Relaxed surfaces of PtSn3Se4S4 (P-3m1)

Miller indices refer to the conventional cell with roughly a = 3.7 Å, c = 23.3 Å. A slab's termination, or an adsorbate's site, needn't be the most stable one. Unless it was free, the lattice is the bulk crystal's, which may come from another functional.

A (0001) slab (1 Pt, 4 S, 4 Se and 3 Sn atoms), relaxed in r2SCAN+rVV10 with the first 6 atoms held:
12
Lattice="3.7163 0 0 -1.8581 3.2184 0 0 0 34.8304" pbc="T T F"
Se 1.858 1.073 12.962
Pt 0 0 14.267
Se 0 2.146 15.571
S 1.858 1.073 18.498
Sn 0 0 19.947
S 0 2.146 21.393
S 1.858 1.073 7.127
Sn 0 0 8.572
S 0 2.146 10.021
Se 1.858 1.073 24.473
Sn 0 0 26.082
Se 0 2.146 27.69

A (01-18) slab (5 Pt, 20 S, 20 Se and 15 Sn atoms), relaxed in r2SCAN+rVV10:
60
Lattice="3.7163 0 0 0 34.9451 0 0 0 24.0021" pbc="T T F"
Se 1.858 4.777 7.157
S 1.858 13.82 7.198
Se 1.858 22.356 7.439
S 1.858 10.417 7.545
Se 1.858 1.125 7.562
Se 1.858 19.101 7.727
Pt 0 20.694 7.739
S 1.858 30.928 7.697
Sn 0 2.883 7.826
Sn 0 12.028 7.784
S 1.858 27.52 7.986
Sn 0 29.131 8.257
S 0 16.294 9.24
Se 0 7.395 9.323
Sn 1.858 14.554 9.64
Se 0 24.724 9.6
Sn 1.858 5.518 9.768
S 0 33.398 9.751
Pt 1.858 23.055 9.875
Se 0 21.395 10.055
Sn 1.858 31.667 10.141
S 0 12.79 10.153
Se 0 3.621 10.341
S 0 29.878 10.634
S 1.858 18.68 11.359
Se 1.858 9.873 11.561
Sn 0 16.918 11.736
Se 1.858 27.122 11.725
S 1.858 0.792 11.853
Sn 0 7.987 12.001
Pt 0 25.46 12.001
S 1.858 15.183 12.149
Se 1.858 23.798 12.277
Sn 0 34.002 12.266
Se 1.858 6.102 12.441
S 1.858 32.24 12.643
S 0 21.042 13.368
Se 0 12.354 13.661
S 0 3.185 13.849
Sn 1.858 19.253 13.862
Se 0 29.525 13.947
Pt 1.858 27.865 14.127
Sn 1.858 10.457 14.234
S 0 17.522 14.251
Sn 1.858 1.421 14.362
Se 0 26.196 14.403
Se 0 8.58 14.679
S 0 34.626 14.762
Sn 0 21.789 15.745
S 1.858 23.4 16.016
Sn 0 3.947 16.218
Sn 0 13.092 16.176
S 1.858 19.992 16.305
Pt 0 30.226 16.263
Se 1.858 31.819 16.275
Se 1.858 14.85 16.44
S 1.858 5.558 16.458
Se 1.858 28.564 16.563
S 1.858 2.155 16.805
Se 1.858 11.198 16.845

A (0001) slab (1 Pt, 4 S, 4 Se and 3 Sn atoms), relaxed in r2SCAN+rVV10 with the first 6 atoms held:
12
Lattice="3.7163 0 0 -1.8581 3.2184 0 0 0 34.9802" pbc="T T F"
S 1.858 1.073 12.676
Sn 0 0 14.124
S 0 2.146 15.571
Se 1.858 1.073 18.648
Sn 0 0 20.258
Se 0 2.146 21.868
Se 1.858 1.073 7.107
Pt 0 0 8.418
Se 0 2.146 9.719
S 1.858 1.073 24.955
Sn 0 0 26.401
S 0 2.146 27.845

A (01-14) slab (4 Pt, 16 S, 16 Se and 12 Sn atoms), relaxed in r2SCAN+rVV10:
48
Lattice="3.7163 0 0 0 26.9067 0 0 0 23.475" pbc="T T F"
Se 1.858 8.475 6.763
S 0 15.672 6.87
Se 1.858 22.193 7.089
S 0 1.729 7.154
Sn 0 10.059 7.571
Se 1.858 12.069 7.57
Sn 1.858 17.125 7.601
S 0 19.02 7.646
Pt 0 23.703 7.6
Se 1.858 25.375 7.819
Sn 1.858 3.171 7.912
S 0 5.057 7.973
Se 0 23.674 10.02
S 1.858 17.066 10.101
Se 0 9.905 10.192
Sn 0 18.888 10.184
Sn 1.858 11.878 10.276
S 1.858 3.092 10.409
S 1.858 20.668 10.398
Pt 1.858 25.31 10.356
Sn 0 4.939 10.517
Se 0 13.797 10.474
Se 0 0.075 10.603
S 1.858 6.705 10.713
S 0 18.662 12.762
Se 1.858 25.292 12.872
Se 1.858 11.57 13.001
Sn 1.858 20.428 12.958
Pt 0 0.057 13.119
S 0 4.699 13.077
S 0 22.275 13.066
Sn 0 13.488 13.199
Sn 1.858 6.479 13.291
Se 1.858 15.462 13.283
S 0 8.301 13.374
Se 1.858 1.693 13.455
S 1.858 20.31 15.502
Sn 0 22.196 15.563
Se 0 26.899 15.656
S 1.858 6.347 15.829
Pt 1.858 1.664 15.875
Sn 0 8.241 15.874
Se 0 13.298 15.906
Sn 1.858 15.308 15.904
S 1.858 23.638 16.321
Se 0 3.174 16.386
S 1.858 9.694 16.605
Se 0 16.891 16.712

A (10-10) slab (4 Pt, 16 S, 16 Se and 12 Sn atoms), relaxed in r2SCAN+rVV10:
48
Lattice="3.7163 0 0 0 23.6272 0 0 0 26.0807" pbc="T T F"
Se 0 10.605 6.635
S 0 4.613 6.869
S 0 17.017 7.011
Se 0 22.096 7.172
Sn 1.858 11.568 8.125
Sn 1.858 5.472 8.24
Pt 1.858 23.256 8.265
Sn 1.858 17.843 8.399
Se 0 13.324 9.108
Se 0 1.05 9.176
S 0 7.079 9.242
S 0 19.427 9.437
Se 1.858 10.144 10.336
S 1.858 4.146 10.357
Se 1.858 22.188 10.434
S 1.858 16.462 10.487
Sn 0 5.674 11.365
Sn 0 11.828 11.369
Pt 0 23.515 11.437
Sn 0 17.974 11.521
Se 1.858 1.269 12.413
S 1.858 7.107 12.441
Se 1.858 13.399 12.491
S 1.858 19.421 12.605
S 0 4.207 13.476
Se 0 10.229 13.59
S 0 16.52 13.64
Se 0 22.358 13.667
Pt 1.858 0.112 14.643
Sn 1.858 5.653 14.559
Sn 1.858 11.799 14.712
Sn 1.858 17.954 14.716
Se 0 1.44 15.647
S 0 7.165 15.593
Se 0 13.484 15.744
S 0 19.481 15.724
S 1.858 4.2 16.644
S 1.858 16.548 16.839
Se 1.858 22.577 16.905
Se 1.858 10.303 16.973
Sn 0 5.784 17.681
Pt 0 0.371 17.816
Sn 0 18.155 17.841
Sn 0 12.059 17.956
Se 1.858 1.531 18.909
S 1.858 6.61 19.07
S 1.858 19.015 19.211
Se 1.858 13.022 19.446
